Relaxed surfaces of Y3Sb5O12 (I-43m)

Miller indices refer to the conventional cell with roughly a = 10.8 Å. A slab's termination, or an adsorbate's site, needn't be the most stable one. Unless it was free, the lattice is the bulk crystal's, which may come from another functional.

A (211) slab (72 O, 30 Sb and 18 Y atoms), relaxed in r2SCAN with the first 40 atoms held:
120
Lattice="9.342 0 0 0 15.2554 0 0 0 27.5447" pbc="T T F"
Sb 1.604 7.628 12.054
Sb 1.415 0 12.188
Y 1.557 3.814 12.188
O 4.341 7.628 12.16
Y 1.557 11.442 12.188
O 8.965 7.628 12.376
O 8.341 3.651 12.535
O 8.341 11.605 12.535
O 3.757 3.789 12.615
O 3.757 11.466 12.615
O 2.38 1.525 13.068
O 6.871 6.103 13.097
O 6.871 9.152 13.097
O 2.38 13.73 13.068
Y 4.671 5.721 13.289
O 2.113 6.103 13.257
O 2.113 9.153 13.257
Y 4.671 9.535 13.289
Sb 4.469 2.155 13.432
Sb 4.469 13.101 13.432
Sb 7.583 7.628 14.104
O 5.851 3.651 14.296
O 5.851 11.605 14.296
O 1.227 3.838 14.404
O 1.227 11.417 14.404
Sb 7.832 3.93 14.457
Sb 7.832 11.326 14.457
Sb 7.987 0 14.676
O 0.602 0 14.803
O 5.494 7.628 14.831
O 8.341 2.126 15.176
O 8.341 13.13 15.176
O 3.757 2.265 15.256
O 3.716 5.363 15.284
Sb 1.759 5.473 15.348
Sb 1.759 9.782 15.348
O 3.716 9.892 15.284
O 3.757 12.991 15.256
Y 1.557 1.907 15.491
Y 1.557 13.349 15.491
Sb 8.101 0 7.562
O 6.099 0 7.72
O 0.885 0 7.968
Y 7.73 3.782 8.032
Y 7.73 11.473 8.032
O 0.659 3.742 8.113
Sb 7.295 7.628 8.127
O 0.659 11.513 8.113
O 5.611 4.257 8.158
O 5.611 10.998 8.158
O 8.343 6.023 8.483
O 8.343 9.232 8.483
O 3.822 1.55 8.617
O 3.822 13.705 8.617
O 8.153 1.632 8.788
O 8.153 13.624 8.788
Y 1.709 1.745 8.947
Sb 1.483 5.308 8.931
Sb 1.483 9.947 8.931
Y 1.709 13.51 8.947
Sb 4.858 0 9.233
O 2.813 4.038 9.793
O 2.813 11.218 9.793
Sb 4.833 3.714 9.853
Sb 4.833 11.541 9.853
O 7.521 3.772 10.121
O 6.879 7.628 10.137
O 7.521 11.483 10.121
Sb 4.795 7.628 10.278
O 2.274 0 10.442
O 0.649 5.351 10.738
O 0.649 9.905 10.738
O 5.285 5.567 10.78
O 5.285 9.688 10.78
O 0.629 2.289 10.854
O 0.629 12.966 10.854
Sb 8.039 2.078 10.965
Sb 8.039 13.178 10.965
Y 7.804 5.68 11.135
Y 7.804 9.576 11.135
Sb 4.613 0 16.292
Sb 4.291 7.628 16.425
O 2.677 0 16.601
O 7.462 0 16.565
Y 4.678 3.812 16.595
Y 4.678 11.443 16.595
O 2.257 4.001 16.931
O 2.257 11.254 16.931
O 6.817 3.883 17.115
O 6.817 11.372 17.115
O 5.156 6.163 17.469
O 5.156 9.092 17.469
O 5.059 1.501 17.578
O 0.868 1.743 17.639
O 0.868 13.513 17.639
O 5.059 13.754 17.578
Y 7.912 1.879 17.826
Y 7.912 13.377 17.826
Sb 7.689 5.496 17.864
Sb 7.689 9.76 17.864
O 9.081 4.14 18.37
O 9.081 11.115 18.37
Sb 1.294 0 18.594
Sb 1.629 3.899 18.782
Sb 1.629 11.357 18.782
O 8.717 0 18.935
O 4.327 3.71 18.973
O 4.327 11.546 18.973
O 2.302 5.97 19.051
O 2.302 9.286 19.051
Y 4.818 5.742 19.544
Y 4.818 9.513 19.544
Sb 4.914 1.891 19.553
O 6.899 5.631 19.617
O 6.899 9.624 19.617
Sb 4.914 13.364 19.553
O 6.762 2.157 19.663
O 6.762 13.099 19.663
Sb 1.989 7.628 20.116
O 3.945 7.628 20.459

A (100) slab (48 O, 20 Sb and 12 Y atoms), relaxed in r2SCAN with the first 32 atoms held:
80
Lattice="10.7872 0 0 0 10.7872 0 0 0 26.2514" pbc="T T F"
O 4.315 1.113 11.507
O 9.709 1.078 11.542
O 1.113 4.315 11.507
O 9.674 6.472 11.507
O 1.078 9.709 11.542
O 6.472 9.674 11.507
O 6.897 1.734 11.932
O 9.053 3.891 11.932
O 1.734 6.897 11.932
O 3.891 9.053 11.932
O 1.503 1.503 12.163
O 9.284 9.284 12.163
Sb 0 0 12.775
Sb 2.779 2.779 13.044
Sb 8.008 8.008 13.044
Y 5.394 0 13.126
Y 0 5.394 13.126
Sb 8.172 2.615 13.208
Sb 2.615 8.172 13.208
Sb 5.394 5.394 13.476
O 6.897 3.891 14.089
O 3.891 6.897 14.089
O 3.66 1.503 14.319
O 1.503 3.66 14.319
O 9.284 7.128 14.319
O 7.128 9.284 14.319
O 6.506 1.078 14.744
O 4.315 4.315 14.71
O 9.709 4.281 14.744
O 1.078 6.506 14.744
O 6.472 6.472 14.71
O 4.281 9.709 14.744
Sb 2.704 2.391 7.749
Sb 8.083 8.396 7.749
Sb 0 0 8.029
O 1.438 3.835 7.955
Y 0 5.394 7.968
O 9.349 6.952 7.955
O 1.579 1.266 8.966
O 9.682 1.302 8.986
O 1.105 9.485 8.986
O 9.209 9.522 8.966
O 6.401 1.364 9.336
O 3.763 2.855 9.258
O 7.024 7.932 9.258
O 4.387 9.423 9.336
O 9.679 4.321 9.403
O 1.108 6.466 9.403
Y 7.939 0.275 10.351
Y 0.087 2.546 10.376
Y 10.7 8.241 10.376
Y 2.849 10.512 10.351
Sb 5.393 2.512 10.501
Sb 5.394 8.276 10.501
Sb 8.419 5.24 10.595
Sb 2.369 5.548 10.595
Sb 3.025 0.154 15.656
Sb 7.762 10.633 15.656
Sb 0 2.882 15.751
Sb 0 7.905 15.751
Y 5.48 2.847 15.876
Y 2.545 5.119 15.9
Y 8.242 5.669 15.9
Y 5.307 7.94 15.876
O 4.286 1.072 16.848
O 6.501 9.715 16.848
O 1.007 4.03 16.916
O 9.78 6.757 16.916
O 9.156 2.539 16.993
O 1.631 8.249 16.993
O 4.288 4.092 17.265
O 6.972 4.128 17.286
O 3.815 6.659 17.286
O 6.499 6.696 17.265
Sb 5.394 5.394 18.223
Y 5.394 0 18.284
O 6.832 1.559 18.297
O 3.955 9.229 18.297
Sb 8.098 3.003 18.502
Sb 2.69 7.785 18.502

A (211) slab (72 O, 30 Sb and 18 Y atoms), relaxed in r2SCAN with the first 53 atoms held:
120
Lattice="9.342 0 0 0 15.2554 0 0 0 29.1833" pbc="T T F"
Sb 4.873 7.628 12.054
O 2.38 0 12.209
O 6.83 7.628 12.181
O 0.643 5.363 12.634
O 5.227 5.502 12.554
O 5.227 9.753 12.554
O 0.643 9.892 12.634
Sb 7.987 2.155 12.726
O 0.602 2.265 12.662
O 0.602 12.991 12.662
Sb 7.987 13.101 12.726
Y 7.785 5.721 12.869
Y 7.785 9.535 12.869
Sb 1.604 7.628 13.836
O 4.341 7.628 13.941
Sb 1.415 0 13.97
Y 1.557 3.814 13.97
Y 1.557 11.442 13.97
O 8.965 7.628 14.158
O 8.341 3.651 14.316
O 8.341 11.605 14.316
O 3.757 3.789 14.397
O 3.757 11.466 14.397
O 2.38 1.525 14.85
O 6.871 6.103 14.878
O 6.871 9.152 14.878
O 2.38 13.73 14.85
O 2.113 6.103 15.039
O 2.113 9.153 15.039
Y 4.671 5.721 15.071
Y 4.671 9.535 15.071
Sb 4.469 2.155 15.214
Sb 4.469 13.101 15.214
Sb 7.583 7.628 15.885
O 5.851 3.651 16.077
O 5.851 11.605 16.077
O 1.227 3.838 16.186
Sb 7.832 3.93 16.239
Sb 7.832 11.326 16.239
O 1.227 11.417 16.186
Sb 7.987 0 16.458
O 0.602 0 16.585
O 5.494 7.628 16.613
O 8.341 2.126 16.958
O 3.757 2.265 17.038
O 3.757 12.991 17.038
O 8.341 13.13 16.958
O 3.716 5.363 17.066
Sb 1.759 5.473 17.129
Sb 1.759 9.782 17.129
O 3.716 9.892 17.066
Y 1.557 1.907 17.273
Y 1.557 13.349 17.273
O 4.2 0 7.628
Sb 2.152 0 7.7
O 6.881 2.165 8.335
O 6.881 13.09 8.335
O 2.532 1.905 8.47
O 2.532 13.35 8.47
Y 4.774 1.814 8.732
Y 4.774 13.441 8.732
Sb 7.747 0 9.334
O 1.053 0 9.532
Y 7.646 3.56 9.665
Y 7.646 11.696 9.665
O 5.805 0 9.989
O 0.556 3.832 9.967
O 5.34 3.882 9.961
Sb 7.286 7.628 9.982
O 0.556 11.424 9.967
O 5.34 11.374 9.961
O 8.298 6.077 10.438
O 8.298 9.179 10.438
Y 1.594 1.86 10.507
Y 1.594 13.395 10.507
O 8.236 1.559 10.715
O 8.236 13.697 10.715
O 3.855 1.573 10.79
Sb 1.439 5.327 10.794
Sb 1.439 9.929 10.794
O 3.855 13.682 10.79
O 2.754 4.022 11.669
O 2.754 11.234 11.669
Sb 4.505 0 11.752
Sb 4.772 3.639 11.804
Sb 4.772 11.617 11.804
O 7.427 3.815 11.88
O 7.427 11.44 11.88
Sb 4.63 0 18.112
O 7.457 0 18.347
Y 4.604 3.83 18.432
Sb 4.697 7.628 18.417
Y 4.604 11.425 18.432
O 2.619 0 18.545
O 2.169 4.062 18.695
O 2.169 11.194 18.695
O 6.77 3.708 18.792
O 6.77 11.547 18.792
Sb 7.714 5.372 19.052
O 5.734 6.055 19.083
O 5.734 9.2 19.083
Sb 7.714 9.884 19.052
O 5.171 1.427 19.389
O 5.171 13.828 19.389
O 1.027 1.879 19.618
Y 7.816 1.868 19.642
O 1.027 13.376 19.618
Y 7.816 13.387 19.642
O 8.954 4.07 20.033
O 8.954 11.186 20.033
Sb 1.455 0 20.45
Sb 1.546 3.646 20.496
Sb 1.546 11.609 20.496
O 8.862 0 20.603
O 3.945 3.473 20.58
O 3.945 11.782 20.58
Sb 4.836 1.907 21.344
Sb 4.836 13.349 21.344
O 6.685 2.306 21.429
O 6.685 12.95 21.429

A (111) slab (96 O, 40 Sb and 24 Y atoms), relaxed in r2SCAN with the first 68 atoms held:
160
Lattice="15.2554 0 0 7.6277 13.2116 0 0 0 26.7762" pbc="T T F"
O 11.466 6.62 11.388
O 19.045 6.62 11.388
O 15.255 13.183 11.388
Sb 2.155 1.244 11.516
Sb 13.101 1.244 11.516
Sb 7.628 10.723 11.516
Sb 7.628 4.404 11.576
Y 5.721 1.101 11.719
Y 9.535 1.101 11.719
Y 3.814 4.404 11.719
Y 11.442 4.404 11.719
Y 5.721 7.707 11.719
Y 9.535 7.707 11.719
Sb 15.255 4.27 11.766
Sb 11.326 11.077 11.766
Sb 19.185 11.077 11.766
Sb 13.101 7.564 11.921
Sb 17.41 7.564 11.921
Sb 15.255 11.296 11.921
O 13.73 5.473 12.275
O 16.78 5.473 12.275
O 11.605 9.154 12.275
O 18.906 9.154 12.275
O 13.13 11.796 12.275
O 17.381 11.796 12.275
O 7.628 2.643 12.541
O 6.103 5.284 12.541
O 9.153 5.284 12.541
O 3.651 2.108 12.898
O 11.605 2.108 12.898
O 7.628 8.996 12.898
O 6.103 0.909 13.918
O 9.152 0.909 13.918
O 3.838 4.831 13.918
O 11.417 4.831 13.918
O 5.363 7.472 13.918
O 9.892 7.472 13.918
O 12.991 7.5 13.878
O 17.52 7.5 13.878
O 15.255 11.423 13.878
O 15.255 4.376 14.502
O 11.417 11.024 14.502
O 19.094 11.024 14.502
Sb 7.628 1.916 14.63
Sb 5.473 5.648 14.63
Sb 9.782 5.648 14.63
Sb 15.255 8.808 14.69
Y 13.349 5.505 14.833
Y 17.162 5.505 14.833
Y 11.442 8.808 14.833
Y 19.069 8.808 14.833
Y 13.349 12.111 14.833
Y 17.162 12.111 14.833
Sb 3.93 2.269 14.88
Sb 11.326 2.269 14.88
Sb 7.628 8.674 14.88
Sb 15.255 2.488 15.035
Sb 9.782 11.968 15.035
Sb 20.728 11.968 15.035
O 3.651 0.347 15.389
O 11.605 0.347 15.389
O 2.126 2.988 15.389
O 13.13 2.988 15.389
O 6.103 9.877 15.389
O 9.153 9.877 15.389
O 15.255 7.047 15.655
O 13.73 9.688 15.655
O 16.78 9.688 15.655
O 13.682 5.297 7.724
O 16.829 5.297 7.724
O 11.428 9.2 7.724
O 19.083 9.2 7.724
O 13.002 11.926 7.724
O 17.509 11.926 7.724
O 15.255 2.499 7.838
O 9.792 11.962 7.838
O 20.719 11.962 7.838
O 3.797 2.192 8.176
O 11.458 2.192 8.176
O 7.628 8.827 8.176
Sb 0 0 8.42
Sb 15.255 6.163 8.41
Sb 12.965 10.13 8.41
Sb 17.546 10.13 8.41
Y 13.462 3.23 8.603
Y 17.048 3.23 8.603
Y 9.528 10.044 8.603
Y 20.983 10.044 8.603
Y 11.321 13.149 8.603
Y 19.19 13.149 8.603
Sb 5.404 3.12 8.766
Sb 9.851 3.12 8.766
Sb 7.628 6.971 8.766
Sb 11.597 6.695 8.994
Sb 18.914 6.695 8.994
Sb 15.255 13.033 8.994
O 6.158 1.077 9.237
O 9.098 1.077 9.237
O 4.012 4.794 9.237
O 11.243 4.794 9.237
O 5.482 7.34 9.237
O 9.774 7.34 9.237
O 1.535 0.886 9.547
O 13.72 0.886 9.547
O 7.628 11.439 9.547
O 15.255 4.665 9.828
O 11.668 10.879 9.828
O 18.843 10.879 9.828
O 5.332 3.079 10.742
O 9.923 3.079 10.742
O 7.628 7.054 10.742
O 3.814 0.406 10.832
O 11.441 0.406 10.832
O 2.259 3.1 10.832
O 12.997 3.1 10.832
O 6.072 9.705 10.832
O 9.183 9.705 10.832
O 7.628 0.277 16.063
O 4.053 6.467 16.063
O 11.202 6.467 16.063
O 15.255 2.607 16.942
O 9.886 11.908 16.942
O 20.625 11.908 16.942
O 13.626 5.264 17.07
O 16.885 5.264 17.07
O 11.372 9.168 17.07
O 19.139 9.168 17.07
O 13.001 11.991 17.07
O 17.51 11.991 17.07
O 3.792 2.189 17.67
O 11.463 2.189 17.67
Sb 5.457 3.151 17.658
Sb 9.798 3.151 17.658
Sb 7.628 6.91 17.658
O 7.628 8.833 17.67
Sb 0 0 17.77
Sb 15.255 6.044 17.923
Sb 12.862 10.19 17.923
Sb 17.649 10.19 17.923
Y 13.469 3.191 17.997
Y 17.041 3.191 17.997
Y 9.498 10.069 17.997
Y 21.012 10.069 17.997
Y 11.284 13.163 17.997
Y 19.226 13.163 17.997
Sb 7.628 0.137 18.054
Sb 3.932 6.538 18.054
Sb 11.323 6.538 18.054
O 6.125 1.408 18.48
O 9.13 1.408 18.48
O 4.282 4.601 18.48
O 10.973 4.601 18.48
O 5.784 7.203 18.48
O 9.471 7.203 18.48
O 1.589 0.918 18.597
O 13.666 0.918 18.597
O 7.628 11.376 18.597
O 15.255 4.278 18.984
O 11.332 11.073 18.984
O 19.179 11.073 18.984

A (321) slab (96 O, 40 Sb and 24 Y atoms), relaxed in r2SCAN with the first 62 atoms held:
160
Lattice="9.342 0 0 -3.114 23.3031 0 0 0 27.765" pbc="T T F"
O 5.227 10.784 11.6
Sb 1.759 4.523 11.841
O 2.113 2.342 11.93
O 2.113 16.324 11.931
O 6.871 2.19 11.982
O 3.716 4.499 11.965
O 0.643 13.809 12.019
O 6.871 16.172 11.984
O -0.377 8.18 12.157
O 5.227 13.779 12.177
Y 4.671 2.497 12.28
O 4.341 8.344 12.299
Y -1.557 14.148 12.28
Sb 4.529 19.974 12.28
Sb 1.604 8.424 12.368
O 2.113 6.516 12.733
Sb 1.355 12.122 12.72
O 6.871 6.638 12.838
O 5.494 18.31 12.857
Y 7.785 0.416 13.001
Y 4.671 6.242 13.001
Sb -1.759 17.623 13.095
O 5.227 0.19 13.311
O 0.643 0.311 13.416
O -0.734 11.984 13.434
O 5.494 21.305 13.433
O 6.83 9.675 13.452
Sb 4.873 9.771 13.535
Sb 7.832 4.187 13.59
O 1.227 4.167 13.694
O 4.341 15.786 13.731
O -0.377 15.991 13.66
Sb 1.604 15.686 13.766
O 5.851 4.126 13.907
Sb -1.759 21.855 13.909
O 3.757 2.492 14.326
Sb 4.873 14.003 14.349
O 6.83 14.122 14.307
Y 1.557 2.081 14.443
Y 7.785 7.906 14.443
O 8.341 2.462 14.483
Sb 1.759 19.504 14.724
O 5.227 8.001 14.814
O 2.113 17.322 14.813
O 3.716 19.48 14.848
O 3.757 5.487 14.902
O 0.643 7.85 14.867
O 6.871 17.17 14.865
O -0.377 23.161 15.04
O 8.341 5.457 15.06
O 7.455 0.021 15.182
Y 1.557 5.826 15.163
Sb 7.643 11.652 15.163
Y 4.671 17.477 15.163
Sb 4.718 0.101 15.251
Sb 4.469 3.799 15.603
O 2.113 21.497 15.616
O -0.734 9.988 15.74
O -2.471 21.618 15.721
Y -1.557 15.397 15.884
Y 4.671 21.222 15.884
Sb 1.355 9.3 15.978
O 4.162 17.193 7.547
Sb 1.897 20.953 7.712
O -0.096 20.905 8.017
O 4.09 21.02 7.988
Sb 4.713 15.489 8.091
O -2.49 19.274 8.469
Y 4.693 19.021 8.682
O 2.24 19.349 8.798
Y 4.614 1.184 8.915
Sb -1.111 12.486 8.879
O 6.895 1.229 9.029
O 0.815 12.904 9.044
O 2.487 1.556 9.118
O 3.747 10.529 9.139
O -0.633 10.604 9.215
O -2.335 22.309 9.228
O 1.991 22.321 9.251
Sb -1.391 20.541 9.425
Y 4.827 22.376 9.427
O 5.947 16.302 9.486
O 0.935 16.833 9.456
Y 1.669 10.835 9.602
O 3.589 15.064 9.702
Sb 4.126 4.896 9.816
O 5.157 3.286 9.926
Sb -1.522 16.787 9.96
O -0.923 14.968 10.092
Sb 7.749 2.514 10.199
Y 4.509 8.916 10.202
Y 1.411 14.786 10.151
Sb 1.732 18.318 10.435
O 5.19 6.326 10.517
O 2.196 8.602 10.498
O 6.766 8.618 10.496
O 3.693 17.991 10.508
Sb 1.704 0.636 10.644
Sb 4.686 12.478 10.637
O 5.34 20.373 10.568
O 9.029 1.07 10.746
O 7.503 12.484 10.755
O 4.426 0.793 10.969
Sb 7.645 6.994 11.039
O 2.744 12.354 11.109
Y 7.792 10.41 11.434
Sb 1.809 22.248 11.398
O 3.734 22.505 11.407
Y 4.503 16.213 11.482
O 0.662 10.73 11.573
O 5.403 15.177 16.212
O 2.389 3.711 16.317
O 0.597 1.429 16.359
Sb 7.981 1.523 16.366
O -0.854 12.971 16.363
Sb -1.619 19.166 16.36
O 0.578 15.28 16.467
O 7.309 7.418 16.552
O 1.177 19.126 16.566
Sb 4.773 7.547 16.669
O 2.736 7.687 16.682
O 5.722 19.162 16.739
Sb 1.454 13.548 16.892
O 0.554 5.703 17.097
Sb 7.943 5.684 17.282
O -1.315 17.42 17.295
O 5.466 9.373 17.406
Y 1.704 17.058 17.428
O 4.114 17.123 17.421
Y -1.654 22.946 17.368
O 2.834 14.855 17.63
O 0.511 22.765 17.705
O 5.256 23.157 17.692
O 0.745 8.974 17.825
O 5.587 12.651 17.928
O -1.029 20.25 17.915
Y 7.928 8.967 17.962
Sb 4.711 15.142 18.028
Sb 1.664 3.463 18.17
Y 1.544 20.742 18.206
O 4.15 20.799 18.159
Sb 4.623 1.018 18.29
O -1.825 15.008 18.318
Y -1.394 12.904 18.477
O 2.734 1.794 18.559
Y 1.412 6.914 18.588
O 0.698 13.066 18.609
Sb 4.564 18.773 18.603
Sb 5.215 10.933 18.717
O 2.636 18.786 18.76
O -0.822 7 18.868
O 2.478 5.064 18.967
O 7.177 10.774 19.046
O 2.678 22.818 19.05
O 0.563 16.645 19.21
Sb -1.312 16.717 19.183
O -2.288 22.133 19.368
Sb 4.634 22.36 19.361
Sb -1.401 20.477 19.905
O 0.438 20.89 20.056

A (411) slab (120 O, 50 Sb and 30 Y atoms), relaxed in r2SCAN with the first 98 atoms held:
200
Lattice="15.2554 0 0 -7.6277 16.1808 0 0 0 30.0257" pbc="T T F"
O 7.628 7.202 11.864
O 5.363 1.415 12.142
O 9.892 1.415 12.142
O 3.789 7.888 12.143
O 11.466 7.888 12.143
Sb 7.628 13.601 12.074
O 2.265 1.462 12.158
O 12.991 1.462 12.158
O -1.525 9.336 12.204
O 1.525 9.336 12.204
O 7.628 15.809 12.205
O 6.103 9.644 12.313
O 9.153 9.644 12.313
Sb -3.93 13.457 12.482
Sb 3.93 13.457 12.482
Sb 0 13.367 12.735
Y 5.721 7.191 13.04
Y 9.535 7.191 13.04
Sb -2.155 7.425 13.123
Sb 2.155 7.425 13.123
O -3.838 10.809 13.176
O 3.838 10.809 13.176
O 7.628 2.812 13.331
O 3.651 3.455 13.313
O 11.605 3.455 13.313
O -2.126 13.163 13.313
O 2.126 13.163 13.313
O 0 11.519 13.39
O 6.103 5.023 13.454
O 9.152 5.023 13.454
Sb 7.628 0.817 13.56
Sb 0 1.036 13.637
Y 3.814 0.899 13.676
Y 11.442 0.899 13.676
Sb 5.473 10.554 14.229
Sb 9.782 10.554 14.229
O 3.651 6.33 14.33
O 11.605 6.33 14.33
Y -1.907 10.787 14.312
Y 1.907 10.787 14.312
O 0 14.394 14.406
Sb 7.628 4.612 14.617
O 1.525 0.347 14.747
O 13.73 0.347 14.747
O 7.628 6.82 14.748
O -2.265 8.607 14.684
O 2.265 8.607 14.684
O 5.363 8.653 14.701
O 9.892 8.653 14.701
O -3.838 15.08 14.686
O 3.838 15.08 14.686
O 6.103 0.655 14.856
O 9.153 0.655 14.856
Sb 3.93 4.467 15.025
Sb 11.326 4.467 15.025
Sb 0 4.378 15.278
Y -1.907 14.383 15.583
Y 1.907 14.383 15.583
O 3.838 1.82 15.719
O 11.417 1.82 15.719
Sb -5.473 14.617 15.666
Sb 5.473 14.617 15.666
O 0 2.529 15.932
O 2.126 4.174 15.855
O 13.13 4.174 15.855
O 0 10.003 15.873
O -3.977 10.646 15.856
O 3.977 10.646 15.856
O -1.525 12.214 15.996
O 1.525 12.214 15.996
Sb 0 8.008 16.102
Y -3.814 8.09 16.219
Y 3.814 8.09 16.219
Sb 7.628 8.227 16.18
Sb 5.473 1.564 16.772
Sb 9.782 1.564 16.772
Y 1.907 1.798 16.854
Y 13.349 1.798 16.854
O 0 5.404 16.949
O -3.977 13.522 16.873
O 3.977 13.522 16.873
O 3.838 6.09 17.228
O 11.417 6.09 17.228
Sb 0 11.803 17.159
O -5.363 15.798 17.227
O -2.265 15.845 17.243
O 2.265 15.845 17.243
O 5.363 15.798 17.227
O 6.103 7.539 17.29
O 9.153 7.539 17.29
O 0 14.011 17.291
O -1.525 7.846 17.398
O 1.525 7.846 17.398
Sb -3.698 11.659 17.567
Sb 3.698 11.659 17.567
Sb 7.628 11.569 17.82
Y -1.907 5.394 18.125
Y 1.907 5.394 18.125
Sb 7.628 14.603 7.406
O 7.628 12.745 8.036
O 4.291 5.085 8.413
O 10.964 5.085 8.413
O -6.023 14.899 8.512
O 6.023 14.899 8.512
Sb 0 2.469 8.556
Y 3.84 3.069 8.801
Y 11.416 3.069 8.801
Sb 7.628 3.356 8.817
O 4.19 8.2 9.442
O 11.066 8.2 9.442
Y -5.782 12.616 9.416
Y 5.782 12.616 9.416
O 6.038 2.436 9.488
O 9.217 2.436 9.488
O 1.622 3.055 9.49
O 13.634 3.055 9.49
O 0 0.872 9.638
O 3.772 0.854 9.551
O 11.483 0.854 9.551
O 5.774 10.545 9.676
O 9.481 10.545 9.676
Sb 3.798 6.384 9.87
Sb 11.457 6.384 9.87
Sb 7.628 6.384 10.155
Y -5.753 16.136 10.415
Y 5.753 16.136 10.415
Sb 5.322 0.228 10.553
Sb 9.934 0.228 10.553
O 7.628 4.302 10.608
Sb 7.628 9.898 10.706
O 3.791 3.609 10.811
O 11.465 3.609 10.811
O 7.628 11.982 10.797
O -3.821 12.399 10.794
O 3.821 12.399 10.794
O 5.548 5.945 10.861
O 9.708 5.945 10.861
Y -4.233 9.859 11.002
Y 4.233 9.859 11.002
O -6.056 14.071 11.04
O 6.056 14.071 11.04
Sb 0 10.248 11.481
O -3.623 15.345 11.734
O 3.623 15.345 11.734
Sb 2.149 3.395 11.817
Sb 13.106 3.395 11.817
Y 5.721 3.648 11.806
Y 9.535 3.648 11.806
Sb 5.54 5.608 18.188
Sb 9.716 5.608 18.188
O 0 1.127 18.322
O -3.774 8.956 18.409
O 3.774 8.956 18.409
O 5.507 11.48 18.375
O 9.748 11.48 18.375
O 4.016 1.403 18.488
O 11.24 1.403 18.488
O 7.628 9.77 18.516
Y -3.796 15.191 18.676
Y 3.796 15.191 18.676
Sb 7.628 15.316 18.676
Sb 0 15.315 18.788
O 1.836 2.907 18.878
O 13.419 2.907 18.878
O 4.029 4.231 18.897
O 11.226 4.231 18.897
Sb -2.049 8.577 19.26
Sb 2.049 8.577 19.26
O 0 4.636 19.399
O 7.628 12.773 19.399
Y 5.852 8.695 19.508
Y 9.404 8.695 19.508
O -1.556 14.519 19.728
O 1.556 14.519 19.728
Sb 0 2.787 19.85
O 5.399 6.61 19.772
O 9.856 6.61 19.772
O -2.156 6.773 19.772
O 2.156 6.773 19.772
Sb 3.567 2.699 19.886
Sb 11.688 2.699 19.886
O -3.821 13.208 19.874
O 3.821 13.208 19.874
O -6.061 15.356 19.986
O 6.061 15.356 19.986
Y 5.829 12.231 20.681
Y 9.427 12.231 20.681
O 7.628 8.373 20.797
O -3.556 15.737 21.064
O 3.556 15.737 21.064
O 5.714 10.174 21.185
O 9.541 10.174 21.185
Sb -2.7 13.881 21.3
Sb 2.7 13.881 21.3
O 7.628 11.913 21.904
Sb -5.382 15.608 21.861
Sb 5.382 15.608 21.861
Sb 7.628 9.841 22.147
O -4.956 13.785 22.227
O 4.956 13.785 22.227
